Relaxed structures from a DFT study of these cases:
- the reaction Ru(tmm)(CO)3 → Ru(tmm)(CO)2* + CO (Ru(tmm)(CO)3 = tricarbonyl(trimethylenemethane)ruthenium) on amorphous Si3N4 with 4.3 NH2 and 4.3 NH per nm²
- the reaction Ru(tmm)(CO)3 → RuC7H6O3(NH2)* (in which the surface's Si-N bond parts, with what it took from the surface in brackets; Ru(tmm)(CO)3 = tricarbonyl(trimethylenemethane)ruthenium) on amorphous Si3N4 with 4.3 NH2 and 4.3 NH per nm²
- the reaction N-H* + Ru(tmm)(CO)3 → N-Ru(CO)3(tmm·H)* (Ru(tmm)(CO)3 = tricarbonyl(trimethylenemethane)ruthenium) on amorphous Si3N4 with 4.3 NH2 and 4.3 NH per nm²
- tricarbonyl(trimethylenemethane)ruthenium adsorbed on amorphous Si3N4 with 4.3 NH2 and 4.3 NH per nm²

They can include metastable forms and reference structures, such as a clean host or a free molecule. Learned potentials proposed many of the starting structures, and made any amorphous part.

A slab (C7H34N46O3RuSi31), relaxed in r2SCAN+rVV10 with the first 39 atoms held:
122
Lattice="10.7284 0 0 0.5929 10.8538 0 0 0 30" pbc="T T F"
H 2.188 4.547 6
H 5.754 2.33 6.18
H 10.494 4.26 6.169
H 3.997 7.335 6.398
H 6.981 8.052 6.418
H 3.483 2.948 6.589
H 6.258 10.457 6.727
H 5.228 4.858 6.786
Si 1.007 4.578 6.898
H 1.956 8.568 7.009
H 10.335 1.802 7.178
N 3.734 6.919 7.282
Si 5.192 1.868 7.478
N 3.711 2.662 7.536
N 8.811 6.255 7.483
H 2.967 10.382 7.474
N 5.474 0.144 7.553
H 8.732 0.884 7.606
H 11.187 8.916 7.608
N 0.959 6.191 7.706
Si 7.428 7.49 7.714
N 8.138 0.096 7.828
Si 4.791 5.75 7.882
Si 2.231 7.385 7.867
N 10.335 8.554 8.019
N 1.193 3.546 8.276
Si 10.277 6.88 8.401
N 3.258 10.443 8.433
Si 10.619 2.415 8.501
N 6.178 6.616 8.522
Si 6.696 0.455 8.708
N 6.376 2.136 8.84
Si 2.89 3.427 8.774
Si 9.291 9.658 8.783
Si 8.696 4.95 8.914
N 7.897 8.588 8.904
N 9.094 3.269 8.985
N 3.942 4.813 9.137
N 2.371 7.853 9.543
Si 2.264 0.795 9.616
N 0.542 1.139 9.561
Si 3.486 9.26 9.63
Si 7.495 3.029 9.839
N 9.799 5.965 9.786
N 7.275 4.742 9.894
N 3.078 2.262 9.998
N 4.981 8.624 9.993
Si 6.638 8.92 10.037
Si 6.423 6.2 10.217
N 7.103 10.532 10.344
N 9.647 10.527 10.311
Si 3.919 5.093 10.824
N 3.431 10.56 10.807
Si 10.527 0.27 10.896
Si 1.968 7.068 11.102
N 7.024 7.597 11.109
N 5.011 6.281 11.248
N 2.297 5.343 11.28
Si 10.039 5.743 11.445
N 7.785 2.458 11.459
Si 8.43 10.34 11.506
Si 3.654 2.446 11.624
N 4.636 3.789 11.598
Si 4.71 7.944 11.612
N 0.967 9.685 11.606
N 10.523 4.108 11.806
N 0.386 7.05 11.76
N 3.039 8.001 12.129
N 4.743 1.267 12.243
N 10.48 1.357 12.268
Si 9.433 2.773 12.27
Si 4.379 10.706 12.266
Si 1.454 4.251 12.387
Si 10.645 8.575 12.418
N 8.97 8.863 12.357
Si 6.45 1.773 12.546
H 5.086 4.023 12.476
N 8.734 6.029 12.515
Si 7.929 7.515 12.542
N 2.225 2.695 12.586
N 5.25 9.274 12.6
Si 2.148 9.369 12.833
N 7.383 0.384 12.896
Si 1.267 1.394 13.233
H 8.571 5.32 13.222
N 2.946 10.832 13.316
H 5.874 9.156 13.391
H 7.878 10.676 13.729
N 6.195 2.851 13.847
N 9.008 3.215 13.899
N 0.868 8.807 13.871
N 1.512 4.939 13.974
N 7.068 7.68 14.041
H 0.976 5.786 14.107
H 6.901 3.482 14.192
H 6.355 6.992 14.257
H 8.565 2.471 14.427
H 5.364 2.789 14.411
H 9.842 3.482 14.412
H 3.304 6.451 14.558
H 1 8.118 14.597
H 1.289 4.275 14.708
N 0.781 1.802 14.843
H 7.679 7.758 14.845
H 4.229 8.032 14.821
H 10.676 1.31 15.141
C 3.877 7.089 15.224
H 1.503 1.591 15.522
H 3.406 4.691 16.245
C 4.6 6.494 16.304
O 10.843 6.385 16.554
C 1.173 6.739 16.823
C 3.973 5.35 16.891
H 5.565 8.357 16.851
C 2.612 9.193 17.137
O 2.454 10.323 17.057
C 5.182 7.417 17.229
Ru 2.94 7.31 17.256
H 4.408 4.911 17.78
H 5.648 7.036 18.13
C 2.751 7.154 19.153
O 2.682 7.043 20.289

A slab (C7H34N46O3RuSi31), relaxed in r2SCAN+rVV10 with the first 39 atoms held:
122
Lattice="10.7284 0 0 0.5929 10.8538 0 0 0 30" pbc="T T F"
H 2.188 4.547 6
H 5.754 2.33 6.18
H 10.494 4.26 6.169
H 3.997 7.335 6.398
H 6.981 8.052 6.418
H 3.483 2.948 6.589
H 6.258 10.457 6.727
H 5.228 4.858 6.786
Si 1.007 4.578 6.898
H 1.956 8.568 7.009
H 10.335 1.802 7.178
N 3.734 6.919 7.282
Si 5.192 1.868 7.478
N 3.711 2.662 7.536
N 8.811 6.255 7.483
H 2.967 10.382 7.474
N 5.474 0.144 7.553
H 8.732 0.884 7.606
H 11.187 8.916 7.608
N 0.959 6.191 7.706
Si 7.428 7.49 7.714
N 8.138 0.096 7.828
Si 4.791 5.75 7.882
Si 2.231 7.385 7.867
N 10.335 8.554 8.019
N 1.193 3.546 8.276
Si 10.277 6.88 8.401
N 3.258 10.443 8.433
Si 10.619 2.415 8.501
N 6.178 6.616 8.522
Si 6.696 0.455 8.708
N 6.376 2.136 8.84
Si 2.89 3.427 8.774
Si 9.291 9.658 8.783
Si 8.696 4.95 8.914
N 7.897 8.588 8.904
N 9.094 3.269 8.985
N 3.942 4.813 9.137
N 2.371 7.853 9.543
Si 2.264 0.795 9.616
N 0.542 1.139 9.561
Si 3.485 9.26 9.63
Si 7.495 3.029 9.839
N 9.799 5.965 9.786
N 7.275 4.742 9.894
N 3.078 2.262 9.998
N 4.981 8.624 9.993
Si 6.637 8.92 10.037
Si 6.423 6.2 10.217
N 7.103 10.531 10.344
N 9.646 10.526 10.311
Si 3.919 5.093 10.824
N 3.43 10.56 10.808
Si 10.526 0.27 10.896
Si 1.968 7.068 11.101
N 7.023 7.597 11.109
N 5.011 6.281 11.248
N 2.296 5.343 11.278
Si 10.039 5.743 11.445
N 7.786 2.458 11.459
Si 8.429 10.339 11.507
Si 3.655 2.446 11.623
N 4.636 3.789 11.597
Si 4.71 7.944 11.612
N 0.967 9.684 11.606
N 10.524 4.108 11.808
N 0.386 7.05 11.761
N 3.039 8 12.129
N 4.743 1.267 12.243
N 10.481 1.357 12.269
Si 9.433 2.773 12.271
Si 4.379 10.706 12.266
Si 1.455 4.252 12.387
Si 10.644 8.575 12.419
N 8.969 8.862 12.358
Si 6.45 1.773 12.546
H 5.087 4.023 12.475
N 8.733 6.028 12.514
Si 7.927 7.514 12.542
N 2.225 2.695 12.586
N 5.251 9.274 12.599
Si 2.147 9.369 12.833
N 7.384 0.384 12.896
Si 1.268 1.395 13.232
H 8.571 5.32 13.222
N 2.945 10.832 13.316
H 5.871 9.155 13.393
H 7.877 10.675 13.729
N 6.195 2.853 13.846
N 9.007 3.212 13.9
N 0.867 8.808 13.872
N 1.519 4.944 13.972
N 7.064 7.677 14.041
H 0.992 5.799 14.097
H 6.903 3.479 14.193
H 6.346 6.992 14.25
H 8.566 2.465 14.425
H 5.365 2.788 14.411
H 9.842 3.475 14.414
H 3.303 6.499 14.563
H 0.999 8.121 14.599
H 1.282 4.288 14.708
N 0.784 1.809 14.842
H 7.673 7.746 14.847
H 4.204 8.086 14.866
H 10.693 1.301 15.152
C 3.856 7.132 15.248
H 1.516 1.622 15.518
H 3.398 4.713 16.219
C 4.57 6.528 16.329
O 10.806 6.354 16.535
C 1.129 6.72 16.812
C 3.947 5.367 16.886
H 5.506 8.391 16.925
O 2.353 10.314 17.105
C 2.531 9.186 17.174
Ru 2.885 7.306 17.269
C 5.127 7.44 17.279
H 4.375 4.916 17.773
H 5.582 7.048 18.18
C 2.674 7.116 19.161
O 2.586 6.985 20.294

A slab (C7H34N46O3RuSi31), relaxed in r2SCAN+rVV10 with the first 39 atoms held:
122
Lattice="10.7284 0 0 0.5929 10.8538 0 0 0 30" pbc="T T F"
H 2.188 4.547 6
H 5.754 2.33 6.18
H 10.494 4.26 6.169
H 3.997 7.335 6.398
H 6.981 8.052 6.418
H 3.483 2.948 6.589
H 6.258 10.457 6.727
H 5.228 4.858 6.786
Si 1.007 4.578 6.898
H 1.956 8.568 7.009
H 10.335 1.802 7.178
N 3.734 6.919 7.282
Si 5.192 1.868 7.478
N 3.711 2.662 7.536
N 8.811 6.255 7.483
H 2.967 10.382 7.474
N 5.474 0.144 7.553
H 8.732 0.884 7.606
H 11.187 8.916 7.608
N 0.959 6.191 7.706
Si 7.428 7.49 7.714
N 8.138 0.096 7.828
Si 4.791 5.75 7.882
Si 2.231 7.385 7.867
N 10.335 8.554 8.019
N 1.193 3.546 8.276
Si 10.277 6.88 8.401
N 3.258 10.443 8.433
Si 10.619 2.415 8.501
N 6.178 6.616 8.522
Si 6.696 0.455 8.708
N 6.376 2.136 8.84
Si 2.89 3.427 8.774
Si 9.291 9.658 8.783
Si 8.696 4.95 8.914
N 7.897 8.588 8.904
N 9.094 3.269 8.985
N 3.942 4.813 9.137
N 2.371 7.853 9.543
Si 2.262 0.798 9.615
N 0.54 1.144 9.561
Si 3.483 9.264 9.636
Si 7.497 3.027 9.843
N 9.8 5.949 9.786
N 7.272 4.738 9.892
N 3.082 2.26 9.991
N 4.981 8.642 10.039
Si 6.642 8.913 10.039
Si 6.419 6.193 10.214
N 7.098 10.528 10.344
N 9.642 10.536 10.313
Si 3.924 5.093 10.827
N 3.421 10.563 10.807
Si 10.522 0.284 10.898
Si 1.962 7.062 11.092
N 7.057 7.576 11.08
N 5.01 6.29 11.246
N 2.303 5.346 11.289
N 7.786 2.457 11.465
Si 10.044 5.736 11.453
Si 8.419 10.366 11.506
Si 3.654 2.442 11.618
N 4.635 3.787 11.599
Si 4.681 7.943 11.637
N 0.964 9.697 11.601
N 11.097 7.07 11.693
N 10.531 4.11 11.849
N 3.015 7.989 12.146
N 4.738 1.255 12.229
N 10.477 1.355 12.279
Si 9.432 2.773 12.294
Si 4.37 10.696 12.266
Si 1.465 4.263 12.411
Si 10.641 8.573 12.369
N 8.961 8.877 12.352
H 5.083 4.002 12.487
N 8.739 6.033 12.53
Si 7.949 7.511 12.493
Si 6.439 1.778 12.551
N 2.222 2.686 12.569
N 5.264 9.255 12.643
Si 2.122 9.361 12.842
N 7.38 0.395 12.908
Si 1.274 1.397 13.235
H 8.604 5.352 13.27
N 2.933 10.813 13.318
H 5.277 9.064 13.645
H 7.776 10.656 13.704
N 6.166 2.88 13.829
N 8.997 3.207 13.918
N 1.479 5.055 13.944
O 7.081 7.55 13.937
N 0.827 8.764 13.858
H 2.233 5.713 14.098
H 6.906 3.46 14.192
H 4.575 6.599 14.342
H 8.563 2.457 14.445
H 9.825 3.487 14.436
H 5.427 2.69 14.489
H 0.958 7.968 14.472
H 9.138 8.788 14.63
N 0.808 1.851 14.834
H 1.396 4.449 14.751
H 3.26 7.731 14.957
C 7.209 8.168 15.104
H 10.754 1.327 15.205
C 4.152 7.154 15.174
N 8.391 8.745 15.316
H 1.573 1.771 15.495
O 4.428 0.285 15.936
H 6.019 5.435 15.908
C 5.238 10.021 16.126
H 8.542 9.196 16.202
Ru 5.668 8.207 16.446
C 4.309 6.627 16.498
C 5.566 5.984 16.726
H 2.939 8.057 17.373
C 3.824 7.458 17.549
H 5.809 5.644 17.726
C 6.76 8.578 17.929
H 4.017 7.178 18.577
O 7.424 8.785 18.849

A slab (C7H34N46O3RuSi31), relaxed in r2SCAN+rVV10 with the first 39 atoms held:
122
Lattice="10.7284 0 0 0.5929 10.8538 0 0 0 30" pbc="T T F"
H 2.188 4.547 6
H 5.754 2.33 6.18
H 10.494 4.26 6.169
H 3.997 7.335 6.398
H 6.981 8.052 6.418
H 3.483 2.948 6.589
H 6.258 10.457 6.727
H 5.228 4.858 6.786
Si 1.007 4.578 6.898
H 1.956 8.568 7.009
H 10.335 1.802 7.178
N 3.734 6.919 7.282
Si 5.192 1.868 7.478
N 3.711 2.662 7.536
N 8.811 6.255 7.483
H 2.967 10.382 7.474
N 5.474 0.144 7.553
H 8.732 0.884 7.606
H 11.187 8.916 7.608
N 0.959 6.191 7.706
Si 7.428 7.49 7.714
N 8.138 0.096 7.828
Si 4.791 5.75 7.882
Si 2.231 7.385 7.867
N 10.335 8.554 8.019
N 1.193 3.546 8.276
Si 10.277 6.88 8.401
N 3.258 10.443 8.433
Si 10.619 2.415 8.501
N 6.178 6.616 8.522
Si 6.696 0.455 8.708
N 6.376 2.136 8.84
Si 2.89 3.427 8.774
Si 9.291 9.658 8.783
Si 8.696 4.95 8.914
N 7.897 8.588 8.904
N 9.094 3.269 8.985
N 3.942 4.813 9.137
N 2.371 7.853 9.543
Si 2.265 0.795 9.617
N 0.543 1.141 9.562
Si 3.486 9.26 9.629
Si 7.495 3.03 9.839
N 9.799 5.965 9.785
N 7.275 4.742 9.893
N 3.079 2.263 10
N 4.98 8.624 9.999
Si 6.637 8.919 10.037
Si 6.422 6.2 10.216
N 7.102 10.531 10.343
N 9.646 10.528 10.309
Si 3.918 5.094 10.823
N 3.43 10.558 10.807
Si 10.525 0.273 10.895
Si 1.969 7.066 11.103
N 7.024 7.596 11.108
N 5.011 6.281 11.244
N 2.296 5.343 11.276
Si 10.04 5.742 11.444
N 7.783 2.46 11.459
Si 8.428 10.34 11.504
Si 3.654 2.448 11.626
N 4.639 3.791 11.604
Si 4.709 7.941 11.619
N 0.967 9.686 11.603
N 10.525 4.107 11.805
N 0.386 7.051 11.758
N 3.038 7.996 12.138
N 4.74 1.266 12.24
N 10.477 1.359 12.27
Si 9.428 2.778 12.271
Si 4.377 10.705 12.265
Si 1.455 4.258 12.391
Si 10.644 8.577 12.412
N 8.97 8.864 12.354
Si 6.447 1.77 12.548
H 5.05 4.06 12.49
N 8.731 6.025 12.511
Si 7.932 7.514 12.537
N 2.226 2.7 12.589
N 5.246 9.273 12.607
Si 2.145 9.368 12.83
N 7.381 0.381 12.891
Si 1.265 1.4 13.227
H 8.588 5.319 13.226
N 2.938 10.837 13.311
H 5.861 9.15 13.404
H 7.891 10.686 13.734
N 6.207 2.79 13.898
N 8.997 3.236 13.891
N 0.862 8.81 13.87
N 1.518 4.963 13.964
N 7.083 7.678 14.049
H 6.826 3.548 14.136
H 1.041 5.848 14.074
H 5.293 2.862 14.312
H 6.444 6.926 14.281
H 8.491 2.534 14.419
H 9.834 3.463 14.418
O 4.648 5.555 14.587
H 0.985 8.11 14.587
H 1.271 4.336 14.72
N 0.774 1.821 14.835
H 7.725 7.794 14.824
H 10.692 1.308 15.158
H 4.141 9.149 15.283
H 1.515 1.693 15.515
C 4.139 6.066 15.478
H 2.541 9.529 16.093
C 3.514 9.057 16.163
O 0.485 6.478 16.607
H 5.998 8.226 16.579
C 1.611 6.638 16.754
Ru 3.469 6.978 17.019
C 5.341 8.139 17.436
C 4.133 8.905 17.441
C 3.784 5.557 18.259
H 5.81 7.893 18.381
C 3.242 8.624 18.524
H 2.261 9.084 18.522
O 3.989 4.733 19.026
H 3.658 8.39 19.495

A slab (C7H34N46O3RuSi31), relaxed in r2SCAN+rVV10 with the first 39 atoms held:
122
Lattice="10.7284 0 0 0.5929 10.8538 0 0 0 30" pbc="T T F"
H 2.188 4.547 6
H 5.754 2.33 6.18
H 10.494 4.26 6.169
H 3.997 7.335 6.398
H 6.981 8.052 6.418
H 3.483 2.948 6.589
H 6.258 10.457 6.727
H 5.228 4.858 6.786
Si 1.007 4.578 6.898
H 1.956 8.568 7.009
H 10.335 1.802 7.178
N 3.734 6.919 7.282
Si 5.192 1.868 7.478
N 3.711 2.662 7.536
N 8.811 6.255 7.483
H 2.967 10.382 7.474
N 5.474 0.144 7.553
H 8.732 0.884 7.606
H 11.187 8.916 7.608
N 0.959 6.191 7.706
Si 7.428 7.49 7.714
N 8.138 0.096 7.828
Si 4.791 5.75 7.882
Si 2.231 7.385 7.867
N 10.335 8.554 8.019
N 1.193 3.546 8.276
Si 10.277 6.88 8.401
N 3.258 10.443 8.433
Si 10.619 2.415 8.501
N 6.178 6.616 8.522
Si 6.696 0.455 8.708
N 6.376 2.136 8.84
Si 2.89 3.427 8.774
Si 9.291 9.658 8.783
Si 8.696 4.95 8.914
N 7.897 8.588 8.904
N 9.094 3.269 8.985
N 3.942 4.813 9.137
N 2.371 7.853 9.543
Si 2.262 0.795 9.616
N 0.54 1.137 9.562
Si 3.485 9.261 9.629
Si 7.496 3.029 9.838
N 9.801 5.964 9.785
N 7.275 4.741 9.893
N 3.076 2.263 9.999
N 4.98 8.625 9.996
Si 6.638 8.918 10.038
Si 6.423 6.199 10.215
N 7.103 10.53 10.344
N 9.647 10.519 10.315
Si 3.919 5.096 10.824
N 3.429 10.56 10.807
Si 10.528 0.265 10.899
Si 1.965 7.07 11.103
N 7.035 7.59 11.099
N 5.012 6.283 11.249
N 2.295 5.345 11.276
Si 10.038 5.741 11.444
N 7.788 2.456 11.456
Si 8.426 10.337 11.51
Si 3.656 2.449 11.623
N 4.637 3.792 11.596
Si 4.703 7.945 11.613
N 0.966 9.679 11.612
N 10.523 4.106 11.805
N 11.111 7.05 11.763
N 3.036 7.998 12.137
N 4.743 1.269 12.239
N 10.486 1.354 12.271
Si 9.435 2.769 12.269
Si 4.379 10.707 12.264
Si 1.453 4.255 12.384
Si 10.639 8.574 12.426
N 8.961 8.861 12.372
Si 6.451 1.775 12.542
H 5.087 4.019 12.477
N 8.735 6.022 12.516
Si 7.924 7.506 12.538
N 2.228 2.703 12.587
N 5.261 9.277 12.589
Si 2.146 9.367 12.843
N 7.385 0.387 12.898
Si 1.274 1.401 13.232
H 8.569 5.31 13.219
N 2.945 10.832 13.316
H 5.813 9.133 13.427
H 7.866 10.676 13.727
N 6.192 2.864 13.834
N 9.01 3.201 13.901
N 0.861 8.811 13.879
N 1.501 4.96 13.968
N 7.037 7.625 14.031
H 0.926 5.785 14.085
H 6.919 3.458 14.202
H 6.412 6.847 14.22
H 8.571 2.442 14.413
H 5.386 2.754 14.427
H 9.856 3.433 14.413
H 3.178 6.629 14.64
H 0.977 8.147 14.631
H 1.302 4.29 14.703
N 0.796 1.835 14.839
H 7.643 7.722 14.837
H 4.561 7.8 15.007
H 10.765 1.268 15.198
C 3.741 7.194 15.374
H 1.569 1.764 15.493
O 3.671 3.206 15.974
C 3.906 4.238 16.414
H 1.525 6.127 16.408
C 3.114 7.592 16.593
O 7.289 5.949 16.833
C 6.15 5.94 16.967
C 2.135 6.685 17.107
Ru 4.254 5.952 17.182
H 4.826 8.754 17.239
C 3.994 8.149 17.575
H 1.703 6.877 18.081
H 3.604 8.375 18.56
C 4.231 5.386 19.01
O 4.197 5.076 20.111

A slab (C7H34N46O3RuSi31), relaxed in r2SCAN+rVV10 with the first 39 atoms held:
122
Lattice="10.7284 0 0 0.5929 10.8538 0 0 0 30" pbc="T T F"
H 2.188 4.547 6
H 5.754 2.33 6.18
H 10.494 4.26 6.169
H 3.997 7.335 6.398
H 6.981 8.052 6.418
H 3.483 2.948 6.589
H 6.258 10.457 6.727
H 5.228 4.858 6.786
Si 1.007 4.578 6.898
H 1.956 8.568 7.009
H 10.335 1.802 7.178
N 3.734 6.919 7.282
Si 5.192 1.868 7.478
N 3.711 2.662 7.536
N 8.811 6.255 7.483
H 2.967 10.382 7.474
N 5.474 0.144 7.553
H 8.732 0.884 7.606
H 11.187 8.916 7.608
N 0.959 6.191 7.706
Si 7.428 7.49 7.714
N 8.138 0.096 7.828
Si 4.791 5.75 7.882
Si 2.231 7.385 7.867
N 10.335 8.554 8.019
N 1.193 3.546 8.276
Si 10.277 6.88 8.401
N 3.258 10.443 8.433
Si 10.619 2.415 8.501
N 6.178 6.616 8.522
Si 6.696 0.455 8.708
N 6.376 2.136 8.84
Si 2.89 3.427 8.774
Si 9.291 9.658 8.783
Si 8.696 4.95 8.914
N 7.897 8.588 8.904
N 9.094 3.269 8.985
N 3.942 4.813 9.137
N 2.371 7.853 9.543
Si 2.257 0.797 9.613
N 0.537 1.141 9.561
Si 3.471 9.264 9.641
Si 7.495 3.03 9.847
N 9.789 5.976 9.784
N 7.279 4.75 9.906
N 3.078 2.261 9.995
N 4.975 8.644 9.987
Si 6.623 8.933 10.007
Si 6.404 6.202 10.217
N 7.103 10.534 10.341
N 9.651 10.525 10.302
Si 3.923 5.072 10.827
N 3.396 10.566 10.817
Si 10.529 0.266 10.898
Si 2.003 7.063 11.111
N 6.929 7.643 11.149
N 4.994 6.272 11.225
N 2.307 5.331 11.293
Si 10.044 5.752 11.438
N 7.784 2.456 11.468
Si 8.435 10.299 11.486
Si 3.645 2.437 11.624
N 4.641 3.771 11.608
Si 4.788 7.946 11.624
N 0.957 9.671 11.604
N 10.509 4.112 11.778
N 0.411 7.035 11.752
N 3.081 8.014 12.135
N 4.722 1.245 12.238
N 10.473 1.351 12.272
Si 9.44 2.767 12.269
N 8.968 8.816 12.301
Si 4.329 10.7 12.287
Si 1.427 4.233 12.371
Si 10.64 8.549 12.402
Si 6.436 1.739 12.539
H 5.093 3.997 12.491
N 8.76 6.048 12.531
N 2.205 2.688 12.572
Si 7.893 7.498 12.562
N 5.22 9.279 12.697
Si 2.13 9.348 12.834
N 7.275 0.274 12.863
H 6.182 9.568 12.854
H 8.402 5.261 13.06
Si 1.256 1.385 13.271
N 2.908 10.812 13.341
N 6.24 2.829 13.837
H 8.182 10.839 13.777
N 9.086 3.218 13.912
N 0.849 8.773 13.859
N 1.295 4.835 14
N 6.987 7.416 14.005
H 0.957 5.788 14.069
H 7.056 3.32 14.179
H 9.829 3.807 14.279
H 6.235 8.035 14.263
H 2.144 4.76 14.546
H 8.954 2.444 14.554
H 5.58 2.582 14.558
H 0.946 8.104 14.608
H 3.77 7.879 14.672
H 7.431 7.004 14.811
N 0.833 1.643 14.915
H 0.638 2.591 15.202
O 5.18 0.147 15.519
H 1.493 1.224 15.555
H 4.397 6.399 15.551
C 3.915 7.368 15.616
H 2.385 9.55 15.919
C 5.404 10.117 16.148
C 3.039 7.634 16.715
C 2.58 8.985 16.823
Ru 4.763 8.677 17.233
C 6.423 7.749 17.401
O 7.397 7.15 17.471
H 2.008 9.268 17.698
H 3.889 6.048 17.928
C 3.427 7.026 17.951
H 2.875 7.272 18.85
C 4.84 9.625 18.892
O 4.851 10.17 19.897

A slab (H28N46Si31), relaxed in r2SCAN+rVV10 with the first 39 atoms held:
105
Lattice="10.7284 0 0 0.5929 10.8538 0 0 0 30" pbc="T T F"
H 2.188 4.547 6
H 5.754 2.33 6.18
H 10.494 4.26 6.169
H 3.997 7.335 6.398
H 6.981 8.052 6.418
H 3.483 2.948 6.589
H 6.258 10.457 6.727
H 5.228 4.858 6.786
Si 1.007 4.578 6.898
H 1.956 8.568 7.009
H 10.335 1.802 7.178
N 3.734 6.919 7.282
Si 5.192 1.868 7.478
N 3.711 2.662 7.536
N 8.811 6.255 7.483
H 2.967 10.382 7.474
N 5.474 0.144 7.553
H 8.732 0.884 7.606
H 11.187 8.916 7.608
N 0.959 6.191 7.706
Si 7.428 7.49 7.714
N 8.138 0.096 7.828
Si 4.791 5.75 7.882
Si 2.231 7.385 7.867
N 10.335 8.554 8.019
N 1.193 3.546 8.276
Si 10.277 6.88 8.401
N 3.258 10.443 8.433
Si 10.619 2.415 8.501
N 6.178 6.616 8.522
Si 6.696 0.455 8.708
N 6.376 2.136 8.84
Si 2.89 3.427 8.774
Si 9.291 9.658 8.783
Si 8.696 4.95 8.914
N 7.897 8.588 8.904
N 9.094 3.269 8.985
N 3.942 4.813 9.137
N 2.371 7.853 9.543
Si 2.261 0.795 9.616
N 0.538 1.137 9.561
Si 3.485 9.261 9.628
Si 7.496 3.029 9.838
N 9.803 5.96 9.787
N 7.274 4.741 9.892
N 3.076 2.261 9.997
N 4.979 8.626 9.999
Si 6.639 8.917 10.039
Si 6.423 6.199 10.215
N 7.101 10.53 10.344
N 9.643 10.519 10.316
Si 3.916 5.099 10.823
N 3.426 10.559 10.807
Si 10.523 0.268 10.897
Si 1.962 7.069 11.101
N 7.038 7.588 11.097
N 5.012 6.284 11.248
N 2.29 5.347 11.267
Si 10.04 5.743 11.449
N 7.787 2.459 11.458
Si 8.423 10.339 11.511
Si 3.651 2.448 11.622
N 4.63 3.793 11.597
Si 4.698 7.945 11.614
N 0.963 9.683 11.612
N 10.53 4.112 11.828
N 11.109 7.056 11.76
N 3.033 7.994 12.141
N 4.74 1.269 12.239
N 10.479 1.356 12.268
Si 9.435 2.774 12.273
Si 4.378 10.706 12.261
Si 1.467 4.262 12.396
Si 10.635 8.577 12.423
N 8.957 8.863 12.376
Si 6.448 1.775 12.541
H 5.079 4.027 12.476
N 8.732 6.025 12.515
Si 7.918 7.507 12.541
N 2.222 2.694 12.582
N 5.263 9.277 12.585
Si 2.144 9.368 12.838
N 7.383 0.39 12.899
Si 1.268 1.396 13.225
H 8.581 5.32 13.229
N 2.945 10.831 13.316
H 5.764 9.119 13.453
H 7.84 10.67 13.718
N 6.193 2.857 13.839
N 9.005 3.201 13.906
N 0.859 8.813 13.877
N 1.602 4.974 13.958
N 7.028 7.63 14.032
H 1.258 5.916 14.08
H 6.909 3.474 14.189
H 6.362 6.891 14.224
H 8.567 2.442 14.417
H 5.362 2.796 14.403
H 9.85 3.441 14.418
H 0.968 8.142 14.622
H 1.367 4.387 14.745
N 0.779 1.813 14.835
H 7.617 7.745 14.846
H 10.711 1.275 15.155
H 1.526 1.674 15.506

A slab (H28N46Si31), relaxed in r2SCAN+rVV10 with the first 39 atoms held:
105
Lattice="10.7284 0 0 0.5929 10.8538 0 0 0 30" pbc="T T F"
H 2.188 4.547 6
H 5.754 2.33 6.18
H 10.494 4.26 6.169
H 3.997 7.335 6.398
H 6.981 8.052 6.418
H 3.483 2.948 6.589
H 6.258 10.457 6.727
H 5.228 4.858 6.786
Si 1.007 4.578 6.898
H 1.956 8.568 7.009
H 10.335 1.802 7.178
N 3.734 6.919 7.282
Si 5.192 1.868 7.478
N 3.711 2.662 7.536
N 8.811 6.255 7.483
H 2.967 10.382 7.474
N 5.474 0.144 7.553
H 8.732 0.884 7.606
H 11.187 8.916 7.608
N 0.959 6.191 7.706
Si 7.428 7.49 7.714
N 8.138 0.096 7.828
Si 4.791 5.75 7.882
Si 2.231 7.385 7.867
N 10.335 8.554 8.019
N 1.193 3.546 8.276
Si 10.277 6.88 8.401
N 3.258 10.443 8.433
Si 10.619 2.415 8.501
N 6.178 6.616 8.522
Si 6.696 0.455 8.708
N 6.376 2.136 8.84
Si 2.89 3.427 8.774
Si 9.291 9.658 8.783
Si 8.696 4.95 8.914
N 7.897 8.588 8.904
N 9.094 3.269 8.985
N 3.942 4.813 9.137
N 2.371 7.853 9.543
Si 2.257 0.797 9.612
N 0.537 1.14 9.561
Si 3.472 9.264 9.641
Si 7.495 3.03 9.846
N 9.789 5.977 9.785
N 7.28 4.75 9.907
N 3.078 2.261 9.995
N 4.974 8.642 9.99
Si 6.622 8.932 10.008
Si 6.404 6.203 10.217
N 7.104 10.533 10.341
N 9.654 10.519 10.303
Si 3.923 5.075 10.826
N 3.396 10.567 10.814
Si 10.532 0.261 10.9
Si 2.002 7.067 11.114
N 6.935 7.642 11.147
N 4.995 6.274 11.226
N 2.307 5.333 11.293
Si 10.042 5.755 11.439
N 7.783 2.455 11.467
Si 8.437 10.294 11.485
Si 3.645 2.439 11.623
N 4.642 3.773 11.606
Si 4.784 7.948 11.63
N 0.96 9.669 11.615
N 10.506 4.113 11.776
N 0.41 7.035 11.756
N 3.079 8.013 12.142
N 4.72 1.247 12.24
N 10.474 1.351 12.269
Si 9.439 2.766 12.266
N 8.969 8.815 12.307
Si 4.324 10.701 12.285
Si 1.424 4.234 12.365
Si 10.642 8.549 12.41
Si 6.436 1.735 12.535
H 5.097 4.004 12.486
N 8.761 6.048 12.539
N 2.204 2.692 12.571
Si 7.892 7.498 12.564
N 5.222 9.285 12.694
H 6.186 9.579 12.835
N 7.27 0.268 12.861
Si 2.133 9.345 12.851
H 8.39 5.256 13.05
Si 1.257 1.39 13.27
N 2.905 10.817 13.338
H 7.625 0.008 13.768
N 6.244 2.809 13.844
N 9.079 3.211 13.912
N 0.848 8.774 13.871
N 1.288 4.834 13.996
N 6.974 7.422 14
H 0.92 5.777 14.058
H 7.053 3.303 14.2
H 6.222 8.047 14.24
H 9.828 3.797 14.273
H 8.985 2.424 14.545
H 5.524 2.632 14.526
H 2.152 4.797 14.523
H 0.947 8.107 14.621
H 7.397 6.997 14.81
N 0.826 1.673 14.907
H 0.748 2.637 15.202
H 1.389 1.15 15.561
